Relaxed surfaces of LaYO3 (Pnma)

Miller indices refer to the conventional cell with roughly a = 6.1 Å, b = 8.6 Å, c = 5.9 Å. A slab's termination, or an adsorbate's site, needn't be the most stable one. Unless it was free, the lattice is the bulk crystal's, which may come from another functional.

A (121) slab (12 La, 36 O and 12 Y atoms), relaxed in RPBE:
60
Lattice="8.556 0 0 -0.2875 12.1924 0 0 0 24.3556" pbc="T T F"
O 7.564 10.433 8.01
O 4.116 2.167 8.152
O 4.223 8.305 8.297
O 8.272 3.946 8.448
O 2.17 5.674 8.554
La 2.222 3.32 8.914
O 2.034 11.539 9.045
Y -0.197 12.086 9.034
La 6.234 3.179 9.103
Y 4.358 0.251 9.163
Y 0.08 6.008 9.226
La 6.373 9.049 9.176
Y 4.151 6.337 9.286
La 2.365 9.239 9.346
O 6.594 0.843 9.369
O 6.405 6.314 9.6
O 0.287 8.227 10.046
O 4.069 4.239 10.201
O 4.712 10.438 10.238
O 1.056 1.838 10.442
O 3.436 7.512 10.987
O 8.086 11.211 11.008
O 4.112 1.088 11.193
O 0.381 5.233 11.228
O 6.559 2.941 11.473
La 6.544 0.337 11.827
La 2.02 0.231 12.014
O 2.128 10.066 12.086
Y 0.144 3.196 12.178
Y 4.422 3.196 12.178
Y 0 9.292 12.178
Y 4.278 9.292 12.178
La 6.823 6.161 12.342
O 6.428 8.518 12.269
La 2.299 6.056 12.528
O 2.284 3.451 12.883
O 8.463 1.16 13.128
O 4.731 5.305 13.163
O 0.47 7.374 13.347
O 5.12 11.073 13.369
O 7.788 4.555 13.914
O 3.844 8.147 14.118
O 4.775 2.154 14.154
O 8.269 10.358 14.31
O 2.438 0.078 14.755
O 2.249 5.55 14.987
La 6.191 9.346 15.01
Y 4.692 0.056 15.07
Y 0.208 0.384 15.129
Y 4.486 6.141 15.192
La 2.183 9.536 15.18
La 2.61 3.213 15.253
Y 0.197 6.498 15.322
O 6.522 7.046 15.311
La 6.622 3.072 15.442
O 6.673 0.719 15.801
O 0.572 2.447 15.908
O 4.333 10.28 16.058
O 4.728 4.225 16.204
O 0.992 8.152 16.346

A (121) slab with H added as an adsorbate (1 H, 12 La, 36 O and 12 Y atoms, net moment 1 μB), relaxed in RPBE with the first 37 atoms held:
61
Lattice="8.556 0 0 -0.2875 12.1924 0 0 0 24.3556" pbc="T T F"
O 7.564 10.433 6.76
O 4.116 2.167 6.902
O 4.223 8.305 7.047
O 8.272 3.946 7.198
O 2.17 5.674 7.304
La 2.222 3.32 7.664
O 2.034 11.539 7.795
Y -0.197 12.086 7.784
Y 4.358 0.251 7.913
La 6.234 3.179 7.853
La 6.373 9.049 7.926
Y 0.08 6.008 7.976
Y 4.151 6.337 8.036
O 6.594 0.843 8.119
La 2.365 9.239 8.096
O 6.405 6.314 8.35
O 0.287 8.227 8.796
O 4.069 4.239 8.951
O 4.712 10.438 8.988
O 1.056 1.838 9.192
O 3.436 7.512 9.737
O 8.086 11.211 9.758
O 4.112 1.088 9.943
O 0.381 5.233 9.978
O 6.559 2.941 10.223
La 6.544 0.337 10.577
La 2.02 0.231 10.764
O 2.128 10.066 10.836
Y 0.144 3.196 10.928
Y 4.422 3.196 10.928
Y 0 9.292 10.928
Y 4.278 9.292 10.928
O 6.428 8.518 11.019
La 6.823 6.161 11.092
La 2.299 6.056 11.278
O 2.284 3.451 11.633
O 4.731 5.305 11.913
O 8.473 1.131 11.859
O 0.462 7.353 12.096
O 5.131 11.073 12.135
O 7.821 4.557 12.695
O 4.727 2.16 12.937
O 3.836 8.197 12.877
O 8.276 10.286 13.087
O 2.15 12.067 13.454
O 2.263 5.624 13.727
La 6.172 9.36 13.737
Y 4.705 0.104 13.817
Y 0.204 0.343 13.86
Y 4.512 6.134 13.939
O 6.523 7.088 13.926
La 2.235 9.611 13.864
La 2.608 3.278 14.037
Y 0.109 6.333 14.07
La 6.707 3.11 14.337
O 6.692 0.695 14.566
O 0.645 2.325 14.617
O 4.235 10.296 14.803
O 4.721 4.243 14.947
O 0.878 8.146 15.312
H 0.893 8.037 16.277

A (121) slab with H added as an adsorbate (1 H, 12 La, 36 O and 12 Y atoms, net moment 1 μB), relaxed in RPBE with the first 37 atoms held:
61
Lattice="8.556 0 0 -0.2875 12.1924 0 0 0 24.3556" pbc="T T F"
O 7.564 10.433 6.76
O 4.116 2.167 6.902
O 4.223 8.305 7.047
O 8.272 3.946 7.198
O 2.17 5.674 7.304
La 2.222 3.32 7.664
O 2.034 11.539 7.795
Y -0.197 12.086 7.784
Y 4.358 0.251 7.913
La 6.234 3.179 7.853
La 6.373 9.049 7.926
Y 0.08 6.008 7.976
Y 4.151 6.337 8.036
O 6.594 0.843 8.119
La 2.365 9.239 8.096
O 6.405 6.314 8.35
O 0.287 8.227 8.796
O 4.069 4.239 8.951
O 4.712 10.438 8.988
O 1.056 1.838 9.192
O 3.436 7.512 9.737
O 8.086 11.211 9.758
O 4.112 1.088 9.943
O 0.381 5.233 9.978
O 6.559 2.941 10.223
La 6.544 0.337 10.577
La 2.02 0.231 10.764
O 2.128 10.066 10.836
Y 0.144 3.196 10.928
Y 4.422 3.196 10.928
Y 0 9.292 10.928
Y 4.278 9.292 10.928
O 6.428 8.518 11.019
La 6.823 6.161 11.092
La 2.299 6.056 11.278
O 2.284 3.451 11.633
O 4.731 5.305 11.913
O 8.476 1.128 11.81
O 0.405 7.312 12.057
O 5.104 11.104 12.129
O 7.854 4.413 12.785
O 3.833 8.18 12.873
O 4.734 2.22 13.011
O 8.239 10.413 13.002
H -0.075 3.873 13.369
O 2.407 0.07 13.588
O 2.24 5.615 13.694
Y 4.676 0.085 13.839
Y 0.166 0.422 13.831
La 6.204 9.377 13.75
Y 4.48 6.204 13.935
O 6.522 7.065 13.889
La 2.184 9.607 13.936
La 2.629 3.294 14.036
Y 0.185 6.565 14.219
O 0.444 2.572 14.372
La 6.496 3.071 14.599
O 6.657 0.736 14.659
O 4.34 10.305 14.806
O 4.593 4.302 15.032
O 0.91 8.304 15.102

A (100) slab (8 La, 24 O and 8 Y atoms), relaxed in r2SCAN:
40
Lattice="5.8638 0 0 0 8.5307 0 0 0 27.1069" pbc="T T F"
O 0.819 4.416 8.207
O 0.819 8.38 8.207
O 3.642 6.398 8.619
La 0.121 2.133 8.856
Y 2.832 4.376 9.056
La 0.005 6.398 9.141
Y 2.832 8.42 9.056
O 2.377 2.133 9.225
O 4.654 0.63 10.219
O 4.654 3.635 10.219
O 1.918 4.83 10.922
O 1.918 7.966 10.922
O 5.134 6.398 11.618
La 3.14 2.133 11.691
Y 0.032 4.296 11.999
Y 0.032 8.5 11.999
O 0.785 2.133 12.243
La 2.883 6.398 12.427
O 4.149 0.596 13.256
O 4.149 3.669 13.256
O 1.217 4.862 13.851
O 1.217 7.934 13.851
La 5.815 2.133 14.68
O 3.717 6.398 14.864
Y 2.964 0.031 15.108
Y 2.964 4.234 15.108
La 0.208 6.398 15.416
O 2.202 2.133 15.489
O 4.85 0.565 16.185
O 4.85 3.7 16.185
O 1.722 4.896 16.888
O 1.722 7.9 16.888
O 5.309 6.398 17.882
La 2.937 2.133 17.966
Y 5.764 0.111 18.05
Y 5.764 4.154 18.05
La 3.053 6.398 18.251
O 0.71 2.133 18.488
O 3.751 0.151 18.9
O 3.751 4.114 18.9

A (121) slab (16 La, 48 O and 16 Y atoms), relaxed in r2SCAN with the first 32 atoms held:
80
Lattice="8.4382 0 0 -0.2887 11.9955 0 0 0 27.2159" pbc="T T F"
O 6.463 3.008 11.353
La 6.401 0.297 11.913
La 2.046 0.198 12.013
O 6.338 8.343 12.024
Y 0.144 3.102 12.109
Y 4.363 3.102 12.109
Y 0 9.1 12.109
Y 4.219 9.1 12.109
La 6.681 6.007 12.204
O 2.1 9.857 12.194
La 2.326 5.908 12.304
O 2.264 3.196 12.864
O 4.63 5.186 13.034
O 8.183 1.19 13.192
O 0.544 7.197 13.183
O 5.016 10.824 13.399
O 7.785 4.412 13.817
O 4.907 2.05 14.024
O 3.82 8.038 14.033
O 8.171 10.049 14.182
O 2.389 0.044 14.352
La 2.038 9.328 14.912
O 2.264 5.379 15.022
La 6.121 9.229 15.012
Y 0.289 0.138 15.107
Y 4.508 0.138 15.107
Y 0.144 6.135 15.107
Y 4.363 6.135 15.107
La 2.606 3.042 15.203
O 6.463 6.892 15.192
La 6.689 2.943 15.303
O 6.627 0.231 15.863
O 7.582 10.236 8.09
O 4.087 2.197 8.196
O 4.214 8.222 8.27
O 8.21 3.87 8.356
O 2.141 5.655 8.448
La 2.142 3.283 8.919
La 6.17 3.173 9.062
Y 0.091 5.926 9.137
O 2.02 11.383 9.128
Y -0.185 11.959 9.106
Y 4.342 0.26 9.154
Y 4.102 6.242 9.172
La 6.335 8.93 9.249
La 2.317 9.1 9.254
O 6.508 0.849 9.375
O 6.315 6.089 9.593
O 0.291 8.052 10.001
O 4.628 10.301 10.244
O 3.839 4.275 10.269
O 0.983 1.797 10.405
O 3.386 7.407 10.868
O 7.963 11.02 11.033
O 0.443 5.078 11.089
O 4.09 1.066 11.161
O 0.563 2.174 16.055
O 3.92 10.158 16.127
O 4.838 4.215 16.183
O 0.977 7.829 16.348
O 3.669 1.443 16.811
O 0.525 10.961 16.947
O 8.174 4.935 16.972
O 4.072 7.183 17.215
O 6.487 9.146 17.623
O 6.583 2.391 17.841
La 2.046 6.135 17.962
La 6.467 6.305 17.967
Y 0.262 8.993 18.044
Y 0.31 2.98 18.062
Y 4.549 3.276 18.11
O 2.343 3.853 18.088
Y 4.273 9.309 18.079
La 6.92 0.066 18.154
La 2.221 11.952 18.297
O 2.223 9.58 18.768
O 0.15 7.013 18.946
O 4.592 11.365 18.86
O 0.565 1.043 19.02
O 5.22 4.999 19.126

A (001) slab (8 La, 24 O and 8 Y atoms), relaxed in r2SCAN:
40
Lattice="6.068 0 0 0 8.5307 0 0 0 26.7028" pbc="T T F"
O 5.222 0.178 8.171
O 5.222 4.087 8.171
O 3.461 6.398 8.528
La 5.865 6.398 8.762
La 0.145 2.133 8.864
Y 3.182 4.291 9.012
Y 3.182 8.505 9.012
O 2.564 2.133 9.141
O 1.222 4.901 10.095
O 1.222 7.895 10.095
O 4.011 4.611 10.95
O 4.011 8.185 10.95
O 5.684 2.133 11.09
La 2.637 6.398 11.728
Y 6.031 4.284 11.864
Y 6.031 8.512 11.864
La 3.332 2.133 12.052
O 0.272 6.398 12.634
O 1.743 0.674 13.066
O 1.743 3.591 13.066
O 4.777 0.674 13.636
O 4.777 3.591 13.636
O 3.306 6.398 14.069
La 0.298 2.133 14.65
Y 2.997 4.284 14.839
Y 2.997 8.512 14.839
La 5.671 6.398 14.975
O 2.65 2.133 15.612
O 0.977 4.611 15.753
O 0.977 8.185 15.753
O 4.256 4.901 16.608
O 4.256 7.895 16.608
O 5.598 2.133 17.562
Y 0.148 4.291 17.691
Y 0.148 8.505 17.691
La 3.179 2.133 17.839
La 2.831 6.398 17.94
O 0.427 6.398 18.175
O 2.188 0.178 18.532
O 2.188 4.087 18.532

A (210) slab (16 La, 48 O and 16 Y atoms), relaxed in r2SCAN:
80
Lattice="5.8638 0 0 0 18.1083 0 0 0 29.0585" pbc="T T F"
La 2.908 13.837 8.025
O 2.172 11.52 8.087
O 0.753 14.023 8.443
Y 0.179 11.879 8.869
O 3.882 15.75 8.866
O 5.174 9.861 9.133
O 2.128 7.863 9.45
La 2.974 10.031 9.704
O 4.152 12.94 9.729
Y 0.114 8.133 10.241
Y 2.951 16.98 10.344
La 5.614 14.827 10.508
O 1.042 12.102 10.794
La 2.802 5.986 10.891
O 2.1 3.656 10.993
O 0.519 6.116 11.182
O 2.094 15.207 11.205
O 4.136 7.903 11.589
O 4.637 16.824 11.581
Y 2.869 13.039 11.691
Y 0.082 3.97 11.785
O 1.984 0.099 11.912
O 1.007 9.195 11.86
O 3.642 10.938 11.991
O 5.083 1.993 12.154
O 4.723 13.9 12.532
La 2.856 2.191 12.713
O 4.147 5.051 12.69
La 0.014 11.191 12.741
Y 0 0.065 12.957
Y 2.885 9.099 13.064
La 5.655 7.008 13.482
O 1.711 13.053 13.573
La 2.976 16.176 13.561
O 1.08 4.151 13.675
O 2.145 7.155 14.001
O 0.703 16.267 14.095
O 4.664 9 14.41
O 4.096 18.032 14.426
Y 5.842 14.146 14.456
O 1.164 1.189 14.633
Y 2.91 5.075 14.602
O 1.732 10.221 14.649
O 3.635 2.953 14.963
O 5.076 12.066 15.058
O 4.012 15.07 15.384
La 0.044 3.045 15.498
O 4.643 6.168 15.486
La 2.723 12.213 15.577
Y 5.817 10.121 15.994
Y 2.932 1.047 16.101
La 2.946 8.029 16.318
La 5.787 17.03 16.346
O 1.215 14.169 16.368
O 1.791 5.321 16.526
O 2.151 17.228 16.905
O 4.916 1.014 17.147
O 0.71 8.283 17.068
O 3.939 10.026 17.198
Y 3.014 15.251 17.273
Y 5.801 6.181 17.367
O 1.705 2.396 17.478
O 1.204 11.318 17.47
O 5.025 4.014 17.854
O 3.451 13.105 17.876
O 5.032 15.565 18.065
La 5.734 13.235 18.167
O 3.973 7.119 18.265
La 2.682 4.394 18.55
Y 0.019 2.241 18.715
Y 3.046 11.088 18.817
O 1.22 6.281 19.329
La 0.042 9.19 19.355
O 5.06 11.358 19.608
O 2.243 9.36 19.926
O 0.95 3.47 20.193
Y 3.111 7.342 20.19
O 3.685 5.198 20.616
La 5.84 5.384 21.034
O 5.104 7.7 20.972

A (010) slab (8 La, 24 O and 8 Y atoms), relaxed in r2SCAN:
40
Lattice="5.8638 0 0 0 6.068 0 0 0 32.7013" pbc="T T F"
La 3.155 5.998 7.744
O 1.065 0.047 7.881
O 4.226 4.548 9.045
O 3.976 1.279 9.285
Y 5.858 0.06 9.81
Y 2.963 3.074 10.066
O 1.237 1.73 10.67
O 1.572 4.73 10.651
O 5.041 5.702 12.031
La 2.773 0.259 12.053
O 3.709 2.715 12.061
La 0.166 3.335 12.131
O 1.781 4.858 13.636
O 1.145 1.836 13.677
Y 2.959 3.016 14.23
Y 5.823 6.06 14.182
O 4.043 1.154 14.803
O 4.763 4.182 14.798
O 0.724 0.337 16.342
La 5.808 2.726 16.35
O 2.208 3.371 16.359
La 2.988 5.76 16.352
O 4.032 1.148 17.903
O 4.753 4.188 17.898
Y 2.973 3.026 18.519
Y 5.837 6.05 18.472
O 1.787 4.87 19.024
O 1.151 1.824 19.065
La 2.766 0.301 20.57
La 0.159 3.293 20.648
O 5.087 5.749 20.64
O 3.754 2.668 20.67
O 1.695 4.764 22.032
O 1.36 1.696 22.05
Y 5.833 0.04 22.636
Y 2.938 3.094 22.892
O 4.82 4.313 23.417
O 4.57 1.514 23.657
O 1.867 3.081 24.82
La 5.641 2.964 24.957

A (100) slab (12 La, 36 O and 12 Y atoms), relaxed in r2SCAN with the first 24 atoms held:
60
Lattice="5.8638 0 0 0 8.5307 0 0 0 33.1748" pbc="T T F"
O 4.065 0.598 13.219
O 4.065 3.667 13.219
O 1.134 4.863 13.888
O 1.134 7.933 13.888
O 3.698 6.398 14.702
La 5.766 2.133 14.776
Y 2.932 0 15.07
Y 2.932 4.265 15.07
O 2.166 2.133 15.439
La 0.098 6.398 15.365
O 4.73 0.598 16.253
O 4.73 3.667 16.253
O 1.798 4.863 16.922
O 1.798 7.933 16.922
O 5.098 6.398 17.736
La 3.03 2.133 17.81
Y 0 0 18.104
Y 0 4.265 18.104
La 2.834 6.398 18.399
O 0.766 2.133 18.473
O 4.065 0.598 19.287
O 4.065 3.667 19.287
O 1.134 4.863 19.956
O 1.134 7.933 19.956
O 0.764 4.418 8.195
O 0.764 8.378 8.195
O 3.582 6.398 8.635
La 0.063 2.133 8.843
Y 2.776 4.369 9.039
Y 2.776 8.427 9.039
La 5.815 6.398 9.146
O 2.327 2.133 9.197
O 4.605 0.626 10.208
O 4.605 3.639 10.208
O 1.858 4.804 10.912
O 1.858 7.992 10.912
O 5.102 6.398 11.609
La 3.072 2.133 11.681
Y 5.839 4.275 12.008
Y 5.839 8.521 12.008
O 0.727 2.133 12.268
La 2.846 6.398 12.358
La 5.777 2.133 20.816
O 3.659 6.398 20.907
Y 2.907 0.01 21.167
Y 2.907 4.255 21.167
La 0.14 6.398 21.494
O 2.17 2.133 21.566
O 4.79 0.539 22.263
O 4.79 3.727 22.263
O 1.673 4.891 22.967
O 1.673 7.905 22.967
La 2.883 2.133 24.029
O 5.259 6.398 23.978
Y 5.708 0.104 24.136
Y 5.708 4.162 24.136
La 2.995 6.398 24.332
O 0.65 2.133 24.539
O 3.696 0.153 24.98
O 3.696 4.113 24.98

A (121) slab (24 La, 72 O and 24 Y atoms), relaxed in r2SCAN with the first 40 atoms held:
120
Lattice="8.4382 0 0 -0.2887 11.9955 0 0 0 33.2133" pbc="T T F"
O 7.785 4.412 13.817
O 4.907 2.05 14.024
O 3.82 8.038 14.033
O 8.171 10.049 14.182
O 2.389 0.044 14.352
La 2.038 9.328 14.912
O 2.264 5.379 15.022
La 6.121 9.229 15.012
Y 0.289 0.138 15.107
Y 4.508 0.138 15.107
Y 0.144 6.135 15.107
Y 4.363 6.135 15.107
La 2.606 3.042 15.203
O 6.463 6.892 15.192
La 6.689 2.943 15.303
O 6.627 0.231 15.863
O 0.556 2.222 16.033
O 4.907 4.233 16.182
O 3.82 10.221 16.191
O 0.942 7.859 16.397
O 3.711 1.447 16.816
O 8.183 5.074 17.032
O 0.544 11.081 17.022
O 4.096 7.085 17.18
O 6.463 9.075 17.35
La 6.401 6.363 17.91
O 6.627 2.414 18.021
La 2.046 6.264 18.01
Y 0.289 3.171 18.106
Y 4.508 3.171 18.106
Y 0.144 9.169 18.106
Y 4.363 9.169 18.106
La 6.969 0.078 18.202
O 2.389 3.928 18.191
La 2.326 11.974 18.302
O 2.264 9.262 18.862
O 4.63 11.253 19.032
O 0.832 1.268 19.18
O 8.183 7.257 19.19
O 5.305 4.895 19.396
O 7.483 10.333 8.044
O 4.119 2.226 8.189
O 4.203 8.254 8.303
O 8.234 3.853 8.354
O 2.158 5.636 8.413
La 2.161 3.291 8.912
Y 4.36 0.294 9.147
La 6.169 3.246 9.077
Y 0.115 5.925 9.106
O 2.018 11.436 9.146
Y -0.208 11.993 9.084
Y 4.088 6.259 9.181
La 6.326 8.955 9.213
La 2.33 9.141 9.337
O 6.514 0.914 9.442
O 6.316 6.007 9.524
O 0.262 8.065 9.938
O 3.835 4.289 10.277
O 4.671 10.35 10.263
O 0.985 1.798 10.41
O 3.385 7.396 10.888
O 7.945 11.014 11.002
O 0.471 5.082 11.064
O 4.084 1.098 11.157
O 6.468 3.179 11.408
La 6.392 0.292 11.89
O 6.33 8.278 11.947
La 2.015 0.185 11.95
O 2.095 9.82 12.008
Y 0.163 3.086 12.085
Y 4.359 3.134 12.123
La 6.679 5.922 12.126
Y -0.022 9.051 12.054
Y 4.256 9.118 12.112
La 2.325 5.893 12.356
O 2.258 3.274 12.87
O 4.655 5.198 13.06
O 8.19 1.19 13.178
O 0.558 7.227 13.198
O 5.006 10.811 13.405
O 7.795 10.491 19.808
O 4.094 2.079 20.016
O 4.901 8.117 20.035
O -0.003 4.108 20.153
O 2.394 6.032 20.343
La 2.327 3.413 20.857
Y 0.396 0.188 21.101
La 6.411 3.384 21.087
Y 0.293 6.172 21.09
Y 4.489 6.22 21.129
Y 4.674 0.256 21.16
O 2.268 11.482 21.206
O 6.76 1.029 21.266
La 6.699 9.015 21.323
La 2.637 9.121 21.263
O 6.623 6.128 21.805
O 4.182 4.224 22.149
O 0.568 8.209 22.056
O 4.856 10.288 22.211
O 1.267 1.911 22.325
O 3.667 7.508 22.803
O 0.817 5.018 22.936
O 8.13 10.952 22.95
O 4.39 1.242 23.276
O 6.775 3.299 23.69
O 6.577 8.392 23.771
La 2.322 0.165 23.877
La 6.764 0.352 24.001
Y 0.564 3.048 24.033
Y 4.537 3.382 24.107
La 6.922 6.06 24.136
Y 0.292 9.013 24.066
Y 4.572 9.309 24.129
O 2.346 9.866 24.068
La 2.491 6.016 24.301
O 2.494 3.67 24.8
O 0.449 1.052 24.91
O 4.856 5.453 24.859
O 0.534 7.081 25.024
O 5.319 10.969 25.169
